Relaxed structures from a DFT study of Mo(PhMe) adsorbed on Mo(110)

They can include metastable forms and reference structures, such as a clean host or a free molecule. Learned potentials proposed many of the starting structures, and made any amorphous part.

A slab (C7H8Mo65), relaxed in rev-vdW-DF2 with the first 32 atoms held:
80
Lattice="10.9074 0 0 -3.6358 10.2836 0 0 0 25" pbc="T T F"
Mo 0 0 6
Mo 2.727 0 6
Mo 5.454 0 6
Mo 8.181 0 6
Mo -0.909 2.571 6
Mo 1.818 2.571 6
Mo 4.545 2.571 6
Mo 7.272 2.571 6
Mo -1.818 5.142 6
Mo 0.909 5.142 6
Mo 3.636 5.142 6
Mo 6.363 5.142 6
Mo -2.727 7.713 6
Mo 0 7.713 6
Mo 2.727 7.713 6
Mo 5.454 7.713 6
Mo 0.909 1.285 8.226
Mo 3.636 1.285 8.226
Mo 6.363 1.285 8.226
Mo 9.089 1.285 8.226
Mo 0 3.856 8.226
Mo 2.727 3.856 8.226
Mo 5.454 3.856 8.226
Mo 8.181 3.856 8.226
Mo -0.909 6.427 8.226
Mo 1.818 6.427 8.226
Mo 4.545 6.427 8.226
Mo 7.272 6.427 8.226
Mo -1.818 8.998 8.226
Mo 0.909 8.998 8.226
Mo 3.636 8.998 8.226
Mo 6.363 8.998 8.226
Mo 7.263 2.57 10.443
Mo 0.906 5.111 10.44
Mo 3.608 5.15 10.442
Mo 0.001 7.72 10.441
Mo 5.485 7.743 10.433
Mo 0.003 0.002 10.463
Mo 2.722 0.008 10.467
Mo 5.443 0.014 10.476
Mo 8.171 0.011 10.469
Mo 9.997 2.548 10.463
Mo 1.82 2.558 10.454
Mo 4.53 2.591 10.484
Mo -1.809 5.131 10.457
Mo 6.369 5.135 10.466
Mo -2.712 7.707 10.457
Mo 2.748 7.732 10.459
Mo 6.364 1.272 12.615
Mo 9.027 1.263 12.57
Mo 8.172 3.849 12.6
Mo -0.016 3.862 12.643
Mo 5.526 3.859 12.599
Mo -0.961 6.433 12.626
Mo 4.615 6.436 12.619
Mo 7.319 6.42 12.63
Mo 1.717 6.49 12.614
Mo -1.791 8.943 12.581
Mo 0.878 9.025 12.629
Mo 6.354 8.972 12.571
Mo 0.911 1.257 12.709
Mo 3.643 1.309 12.694
Mo 3.622 8.96 12.662
Mo 2.75 3.939 12.785
Mo 3.134 6.129 14.458
C 2.428 1.29 14.795
C 0.264 2.487 14.84
C 3.194 2.54 14.84
C 0.97 3.749 14.804
C 0.992 1.262 14.943
C 2.432 3.798 14.962
H 2.948 0.389 15.141
H -0.783 2.489 15.152
H 0.432 4.633 15.163
H 0.512 0.382 15.37
H 5.082 1.595 15.409
H 5.14 3.373 15.391
C 4.499 2.505 15.619
H 2.805 4.442 15.808
H 4.276 2.521 16.705

A slab (C7H8Mo65), relaxed in rev-vdW-DF2 with the first 32 atoms held:
80
Lattice="10.9074 0 0 -3.6358 10.2836 0 0 0 25" pbc="T T F"
Mo 0 0 6
Mo 2.727 0 6
Mo 5.454 0 6
Mo 8.181 0 6
Mo -0.909 2.571 6
Mo 1.818 2.571 6
Mo 4.545 2.571 6
Mo 7.272 2.571 6
Mo -1.818 5.142 6
Mo 0.909 5.142 6
Mo 3.636 5.142 6
Mo 6.363 5.142 6
Mo -2.727 7.713 6
Mo 0 7.713 6
Mo 2.727 7.713 6
Mo 5.454 7.713 6
Mo 0.909 1.285 8.226
Mo 3.636 1.285 8.226
Mo 6.363 1.285 8.226
Mo 9.089 1.285 8.226
Mo 0 3.856 8.226
Mo 2.727 3.856 8.226
Mo 5.454 3.856 8.226
Mo 8.181 3.856 8.226
Mo -0.909 6.427 8.226
Mo 1.818 6.427 8.226
Mo 4.545 6.427 8.226
Mo 7.272 6.427 8.226
Mo -1.818 8.998 8.226
Mo 0.909 8.998 8.226
Mo 3.636 8.998 8.226
Mo 6.363 8.998 8.226
Mo 8.19 0.043 10.436
Mo 7.28 2.581 10.443
Mo 2.69 7.693 10.434
Mo 8.163 7.7 10.434
Mo -0.902 10.275 10.448
Mo 5.459 0.005 10.499
Mo -0.893 2.574 10.468
Mo 1.823 2.576 10.474
Mo 4.577 2.585 10.45
Mo -1.814 5.14 10.477
Mo 0.906 5.127 10.466
Mo 3.638 5.139 10.472
Mo 6.358 5.14 10.466
Mo -0.021 7.709 10.458
Mo 5.444 7.713 10.459
Mo -3.631 10.275 10.471
Mo 3.727 8.933 12.535
Mo 3.608 1.316 12.624
Mo 9.077 1.297 12.611
Mo 0.017 3.827 12.624
Mo 5.451 3.832 12.599
Mo 2.705 3.896 12.63
Mo 8.161 3.864 12.59
Mo -0.904 6.405 12.606
Mo 1.804 6.438 12.599
Mo 7.274 6.445 12.595
Mo 6.381 8.964 12.644
Mo 0.881 1.292 12.665
Mo 6.351 1.27 12.749
Mo 4.593 6.41 12.652
Mo -1.806 8.995 12.657
Mo 0.948 9.012 12.804
Mo -0.772 10.221 14.434
C 3.735 8.025 14.546
C 4.594 9.209 14.54
C 7.609 0.26 14.652
C 2.27 8.2 14.67
C 6.201 0.438 14.942
H 4.167 7.071 14.921
H 5.638 9.099 14.91
C 1.692 9.518 14.942
H 8.279 1.05 15.035
H 1.739 7.34 15.105
H 6.41 2.463 15.702
H 4.755 1.83 15.787
H 0.941 9.521 15.775
C 5.818 1.554 15.892
H 5.998 1.241 16.939

A slab (C7H8Mo65), relaxed in rev-vdW-DF2 with the first 32 atoms held:
80
Lattice="10.9074 0 0 -3.6358 10.2836 0 0 0 25" pbc="T T F"
Mo 0 0 6
Mo 2.727 0 6
Mo 5.454 0 6
Mo 8.181 0 6
Mo -0.909 2.571 6
Mo 1.818 2.571 6
Mo 4.545 2.571 6
Mo 7.272 2.571 6
Mo -1.818 5.142 6
Mo 0.909 5.142 6
Mo 3.636 5.142 6
Mo 6.363 5.142 6
Mo -2.727 7.713 6
Mo 0 7.713 6
Mo 2.727 7.713 6
Mo 5.454 7.713 6
Mo 0.909 1.285 8.226
Mo 3.636 1.285 8.226
Mo 6.363 1.285 8.226
Mo 9.089 1.285 8.226
Mo 0 3.856 8.226
Mo 2.727 3.856 8.226
Mo 5.454 3.856 8.226
Mo 8.181 3.856 8.226
Mo -0.909 6.427 8.226
Mo 1.818 6.427 8.226
Mo 4.545 6.427 8.226
Mo 7.272 6.427 8.226
Mo -1.818 8.998 8.226
Mo 0.909 8.998 8.226
Mo 3.636 8.998 8.226
Mo 6.363 8.998 8.226
Mo 2.711 0.01 10.429
Mo 4.569 2.6 10.442
Mo -2.709 7.7 10.436
Mo 8.181 0.003 10.453
Mo 1.84 2.584 10.452
Mo 7.283 2.564 10.463
Mo 9.994 2.573 10.462
Mo 6.367 5.131 10.451
Mo 9.079 5.142 10.468
Mo 0.9 5.151 10.47
Mo 3.634 5.154 10.454
Mo -0.01 7.733 10.481
Mo 2.722 7.714 10.457
Mo 5.461 7.705 10.471
Mo 1.823 10.278 10.472
Mo 7.28 10.252 10.464
Mo 3.68 1.289 12.607
Mo 6.415 1.273 12.63
Mo 9.047 1.295 12.636
Mo 0.013 3.845 12.626
Mo 5.425 3.837 12.555
Mo 8.208 3.856 12.637
Mo 1.852 6.412 12.608
Mo 4.516 6.413 12.597
Mo 7.267 6.428 12.646
Mo 0.928 9.018 12.625
Mo 3.623 8.993 12.605
Mo 6.316 9.022 12.61
Mo 0.836 1.327 12.656
Mo 2.703 3.817 12.652
Mo -0.824 6.379 12.717
Mo -1.805 8.99 12.753
Mo 2.246 0.578 14.448
C 7.499 7.981 14.575
C 8.274 5.635 14.669
C 7.182 6.574 14.817
C -1.266 6.1 14.949
C -2.039 8.483 14.929
H 6.68 8.679 14.87
H 8.071 4.588 14.976
C -0.991 7.476 15.104
H 6.243 6.288 15.295
H -0.548 5.386 15.361
H 0.681 8.842 15.424
H 1.057 7.123 15.726
C 0.273 7.889 15.809
H -2.061 9.221 15.776
H 0.052 8.044 16.883

A slab (C7H8Mo65), relaxed in rev-vdW-DF2 with the first 32 atoms held:
80
Lattice="10.9074 0 0 -3.6358 10.2836 0 0 0 25" pbc="T T F"
Mo 0 0 6
Mo 2.727 0 6
Mo 5.454 0 6
Mo 8.181 0 6
Mo -0.909 2.571 6
Mo 1.818 2.571 6
Mo 4.545 2.571 6
Mo 7.272 2.571 6
Mo -1.818 5.142 6
Mo 0.909 5.142 6
Mo 3.636 5.142 6
Mo 6.363 5.142 6
Mo -2.727 7.713 6
Mo 0 7.713 6
Mo 2.727 7.713 6
Mo 5.454 7.713 6
Mo 0.909 1.285 8.226
Mo 3.636 1.285 8.226
Mo 6.363 1.285 8.226
Mo 9.089 1.285 8.226
Mo 0 3.856 8.226
Mo 2.727 3.856 8.226
Mo 5.454 3.856 8.226
Mo 8.181 3.856 8.226
Mo -0.909 6.427 8.226
Mo 1.818 6.427 8.226
Mo 4.545 6.427 8.226
Mo 7.272 6.427 8.226
Mo -1.818 8.998 8.226
Mo 0.909 8.998 8.226
Mo 3.636 8.998 8.226
Mo 6.363 8.998 8.226
Mo 0.898 5.125 10.45
Mo 5.457 0.007 10.464
Mo 8.193 0.017 10.452
Mo -0.908 2.572 10.468
Mo 1.824 2.566 10.465
Mo 4.546 2.571 10.454
Mo 7.266 2.578 10.466
Mo 3.634 5.138 10.461
Mo 6.358 5.145 10.459
Mo 9.083 5.146 10.466
Mo -2.728 7.714 10.454
Mo -0.003 7.707 10.463
Mo 2.722 7.708 10.454
Mo 5.458 7.718 10.463
Mo -3.628 10.28 10.465
Mo -0.904 10.281 10.459
Mo 0.903 1.29 12.606
Mo 3.642 1.267 12.612
Mo 6.331 1.327 12.619
Mo 9.088 1.285 12.587
Mo 2.743 3.83 12.6
Mo 0.004 3.859 12.588
Mo 5.445 3.871 12.611
Mo 8.188 3.852 12.605
Mo -0.939 6.436 12.6
Mo 1.807 6.411 12.628
Mo 7.245 6.428 12.61
Mo -1.805 8.997 12.612
Mo 6.415 8.982 12.62
Mo 3.674 9.052 12.608
Mo 4.553 6.422 12.67
Mo 0.891 9.008 12.675
Mo 2.756 7.807 14.496
H -0.788 7.063 15.657
H -0.1 5.421 15.789
H 2.302 5.104 16.119
C -0.105 6.424 16.241
H 4.601 6.075 16.325
C 2.423 6.18 16.254
C 1.274 7.008 16.29
C 3.731 6.729 16.366
C 1.458 8.419 16.385
H 0.588 9.076 16.373
C 3.889 8.121 16.585
C 2.757 8.964 16.582
H 4.887 8.548 16.679
H 2.881 10.043 16.673
H -0.518 6.34 17.261

A slab (C7H8Mo65), relaxed in rev-vdW-DF2 with the first 32 atoms held:
80
Lattice="10.9074 0 0 -3.6358 10.2836 0 0 0 25" pbc="T T F"
Mo 0 0 6
Mo 2.727 0 6
Mo 5.454 0 6
Mo 8.181 0 6
Mo -0.909 2.571 6
Mo 1.818 2.571 6
Mo 4.545 2.571 6
Mo 7.272 2.571 6
Mo -1.818 5.142 6
Mo 0.909 5.142 6
Mo 3.636 5.142 6
Mo 6.363 5.142 6
Mo -2.727 7.713 6
Mo 0 7.713 6
Mo 2.727 7.713 6
Mo 5.454 7.713 6
Mo 0.909 1.285 8.226
Mo 3.636 1.285 8.226
Mo 6.363 1.285 8.226
Mo 9.089 1.285 8.226
Mo 0 3.856 8.226
Mo 2.727 3.856 8.226
Mo 5.454 3.856 8.226
Mo 8.181 3.856 8.226
Mo -0.909 6.427 8.226
Mo 1.818 6.427 8.226
Mo 4.545 6.427 8.226
Mo 7.272 6.427 8.226
Mo -1.818 8.998 8.226
Mo 0.909 8.998 8.226
Mo 3.636 8.998 8.226
Mo 6.363 8.998 8.226
Mo 2.722 0.016 10.449
Mo -0.888 2.579 10.443
Mo 4.563 2.583 10.445
Mo 8.147 7.695 10.431
Mo -0.001 0.003 10.473
Mo 5.458 0.004 10.47
Mo 1.821 2.576 10.472
Mo 7.293 2.561 10.471
Mo -1.818 5.138 10.457
Mo 0.905 5.146 10.473
Mo 3.627 5.144 10.473
Mo 6.359 5.137 10.456
Mo -0.008 7.709 10.466
Mo 2.715 7.72 10.47
Mo 5.437 7.71 10.453
Mo 4.549 10.267 10.451
Mo 3.652 1.305 12.635
Mo 6.344 1.307 12.607
Mo -0.027 3.876 12.615
Mo 2.72 3.876 12.607
Mo 5.436 3.856 12.599
Mo 8.141 3.895 12.592
Mo -0.888 6.406 12.618
Mo 4.546 6.419 12.582
Mo 7.277 6.419 12.581
Mo 1.81 6.459 12.629
Mo -1.815 8.969 12.607
Mo 3.629 9.032 12.639
Mo 0.886 1.324 12.744
Mo 9.09 1.305 12.696
Mo 0.937 8.993 12.656
Mo 6.35 8.973 12.67
Mo 2.493 0.007 14.444
C -0.559 1.739 14.723
C 5.343 9.949 14.653
C 9.006 1.131 14.825
H 4.374 9.477 14.92
H -0.523 2.796 15.028
C 6.531 9.153 14.977
C 0.579 0.952 15.262
H 8.232 1.615 15.427
H 6.343 8.148 15.365
C -3.197 9.83 15.501
H 1.248 1.533 15.923
H -1.229 9.209 16.377
C -2.351 9.139 16.539
H -2.555 8.061 16.555
H -2.505 9.557 17.547

A slab (C7H8Mo65), relaxed in rev-vdW-DF2 with the first 32 atoms held:
80
Lattice="10.9074 0 0 -3.6358 10.2836 0 0 0 25" pbc="T T F"
Mo 0 0 6
Mo 2.727 0 6
Mo 5.454 0 6
Mo 8.181 0 6
Mo -0.909 2.571 6
Mo 1.818 2.571 6
Mo 4.545 2.571 6
Mo 7.272 2.571 6
Mo -1.818 5.142 6
Mo 0.909 5.142 6
Mo 3.636 5.142 6
Mo 6.363 5.142 6
Mo -2.727 7.713 6
Mo 0 7.713 6
Mo 2.727 7.713 6
Mo 5.454 7.713 6
Mo 0.909 1.285 8.226
Mo 3.636 1.285 8.226
Mo 6.363 1.285 8.226
Mo 9.089 1.285 8.226
Mo 0 3.856 8.226
Mo 2.727 3.856 8.226
Mo 5.454 3.856 8.226
Mo 8.181 3.856 8.226
Mo -0.909 6.427 8.226
Mo 1.818 6.427 8.226
Mo 4.545 6.427 8.226
Mo 7.272 6.427 8.226
Mo -1.818 8.998 8.226
Mo 0.909 8.998 8.226
Mo 3.636 8.998 8.226
Mo 6.363 8.998 8.226
Mo 2.744 0.023 10.433
Mo 6.351 5.116 10.431
Mo 2.724 7.704 10.445
Mo 8.167 7.723 10.45
Mo -0.002 0.019 10.48
Mo -0.901 2.573 10.454
Mo 1.814 2.573 10.476
Mo 4.543 2.571 10.457
Mo 7.285 2.555 10.474
Mo 0.907 5.143 10.468
Mo 3.631 5.142 10.477
Mo 9.084 5.133 10.464
Mo 0.01 7.723 10.465
Mo 5.441 7.704 10.463
Mo 1.834 10.275 10.472
Mo 4.55 10.279 10.455
Mo 0.919 1.301 12.632
Mo 3.65 1.269 12.583
Mo 6.31 1.345 12.616
Mo -0.007 3.887 12.607
Mo 2.732 3.853 12.6
Mo 5.476 3.866 12.59
Mo 8.216 3.872 12.612
Mo 1.799 6.426 12.617
Mo 4.521 6.407 12.601
Mo 7.292 6.421 12.646
Mo -1.801 8.982 12.642
Mo 0.919 8.977 12.609
Mo 9.084 1.285 12.71
Mo -0.872 6.405 12.661
Mo 3.658 8.991 12.684
Mo 6.341 8.998 12.779
Mo 8.135 7.751 14.446
C 7.478 0.591 14.613
H 1.2 0.859 14.832
H 6.585 1.222 14.847
C 4.856 8.633 14.841
C 8.752 1.219 14.924
C 3.668 9.444 14.851
C 9.937 0.422 14.964
C 6.199 9.234 14.971
H 4.768 7.603 15.206
H 8.776 2.232 15.332
H 2.767 9.078 15.347
C 0.297 1.045 15.481
H 0.189 2.127 15.631
H 6.827 8.757 15.788
H 0.601 0.579 16.437
